Relaxed structures: I4/mmm HfH2(112) on P63mc AlN(10-10)

2 cells of HfH2(112) on 2 of AlN(10-10), with [3-1-1] along [1-21-3]; the film is strained by +1.9% and −4.7% in the plane and +1.4% along its normal. The learned potential PET-MAD placed the film on the substrate, for up to three pairs of terminations. DFT then relaxed up to 6 Å on each side of the interface, with the rest of the substrate held and the rest of the film rigid, and the same atoms of each slab alone.

The interface (28 Al, 28 H, 14 Hf and 28 N atoms), relaxed in r2SCAN+rVV10:
98
Lattice="3.1016 4.9718 0 -3.1016 4.9718 0 0 0 43.2" pbc="T T F"
N -0.002 3.088 7.168
N -0.002 8.06 7.168
Al -0.003 4.838 7.364
Al -0.003 9.81 7.364
Al -1.552 2.504 7.934
Al 1.55 2.504 7.934
N -1.553 5.576 7.997
N 1.548 5.576 7.997
N -1.552 3.065 9.807
N 1.55 3.065 9.807
Al -1.552 4.949 9.843
Al 1.55 4.949 9.843
N -0.002 0.586 10.693
Al -0.001 2.49 10.689
N -0.002 5.558 10.693
Al -0.001 7.461 10.689
N 0 3.066 12.488
Al 0 4.963 12.488
N 0 8.038 12.488
Al 0 9.935 12.488
N -1.551 5.552 13.383
N 1.551 5.552 13.383
Al -1.551 7.449 13.383
Al 1.551 7.449 13.383
N -1.551 3.066 15.174
N 1.551 3.066 15.174
Al -1.551 4.963 15.174
Al 1.551 4.963 15.174
N 0 0.58 16.069
Al 0 2.478 16.069
N 0 5.552 16.069
Al 0 7.449 16.069
N 0 3.066 17.86
Al 0 4.963 17.86
N 0 8.038 17.86
Al 0 9.935 17.86
N -1.551 5.552 18.755
N 1.551 5.552 18.755
Al -1.551 7.449 18.755
Al 1.551 7.449 18.755
Al -1.546 4.962 20.543
Al 1.555 4.962 20.543
N -1.546 3.064 20.557
N 1.556 3.064 20.557
N 0.005 0.578 21.425
N 0.005 5.549 21.425
Al 0.006 2.472 21.459
Al 0.006 7.443 21.459
Al -3.092 4.973 23.217
Al 0.009 4.973 23.217
N 0.011 3.08 23.268
N 0.011 8.052 23.268
N -1.542 5.584 24.042
N 1.56 5.584 24.042
Al -1.54 2.505 24.176
Al 1.562 2.505 24.176
H 0.008 1.559 25.948
H 0.009 4.038 25.921
H 0.009 6.531 25.948
H 0.009 9.01 25.921
Hf -1.532 5.279 26.135
Hf 1.569 5.279 26.135
Hf -0.059 2.785 27.519
Hf -0.059 7.757 27.519
H -1.609 4.024 27.684
H 1.492 4.024 27.684
H -1.609 6.504 27.683
H 1.493 6.504 27.683
H -0.141 1.617 29.252
H -0.141 3.95 29.257
Hf -1.686 5.268 29.299
Hf 1.415 5.268 29.299
H -0.141 6.589 29.252
H -0.141 8.922 29.257
Hf -0.246 2.781 30.902
H -1.796 4.065 30.902
H 1.306 4.065 30.902
H -1.796 6.469 30.903
H 1.305 6.469 30.903
Hf -0.246 7.753 30.902
Hf -1.929 5.266 32.499
Hf 1.172 5.266 32.499
H -0.375 1.606 32.551
H -0.376 3.956 32.551
H -0.375 6.577 32.551
H -0.376 8.928 32.551
H -2.041 4.01 34.12
H 1.061 4.01 34.12
H -2.042 6.518 34.127
H 1.059 6.518 34.127
Hf -0.486 2.779 34.245
Hf -0.486 7.751 34.245
Hf -2.166 5.258 35.589
Hf 0.935 5.258 35.589
H -0.599 1.543 35.958
H -0.599 4.004 35.969
H -0.599 6.515 35.958
H -0.599 8.976 35.969

The strained slab of I4/mmm HfH2(112) alone (28 H and 14 Hf atoms), relaxed in r2SCAN+rVV10:
42
Lattice="3.1016 4.9718 0 -3.1016 4.9718 0 0 0 24" pbc="T T F"
H 0.118 1.525 6.965
H 0.118 4.01 6.965
H 0.118 6.497 6.965
H 0.119 8.982 6.965
Hf -1.423 5.254 7.311
Hf 1.679 5.254 7.31
Hf 0.059 2.767 8.628
Hf 0.058 7.739 8.628
H -1.496 4.019 8.767
H 1.605 4.02 8.766
H -1.496 6.488 8.767
H 1.605 6.487 8.766
H -0.055 1.608 10.353
H -0.054 3.927 10.353
Hf -1.61 5.253 10.388
Hf 1.492 5.253 10.387
H -0.054 6.58 10.353
H -0.054 8.899 10.353
Hf -0.165 2.767 12.002
H -1.715 4.051 12.001
H 1.387 4.051 12.001
H -1.715 6.455 12.003
H 1.386 6.455 12.003
Hf -0.165 7.739 12.002
Hf -1.848 5.252 13.599
Hf 1.253 5.252 13.599
H -0.294 1.592 13.651
H -0.295 3.942 13.651
H -0.294 6.563 13.651
H -0.295 8.914 13.651
H -1.96 3.996 15.22
H 1.142 3.996 15.22
H -1.961 6.504 15.227
H 1.14 6.504 15.227
Hf -0.405 2.765 15.345
Hf -0.405 7.737 15.345
Hf -2.085 5.244 16.689
Hf 1.016 5.244 16.689
H -0.518 1.529 17.058
H -0.518 3.99 17.069
H -0.518 6.501 17.058
H -0.518 8.962 17.069
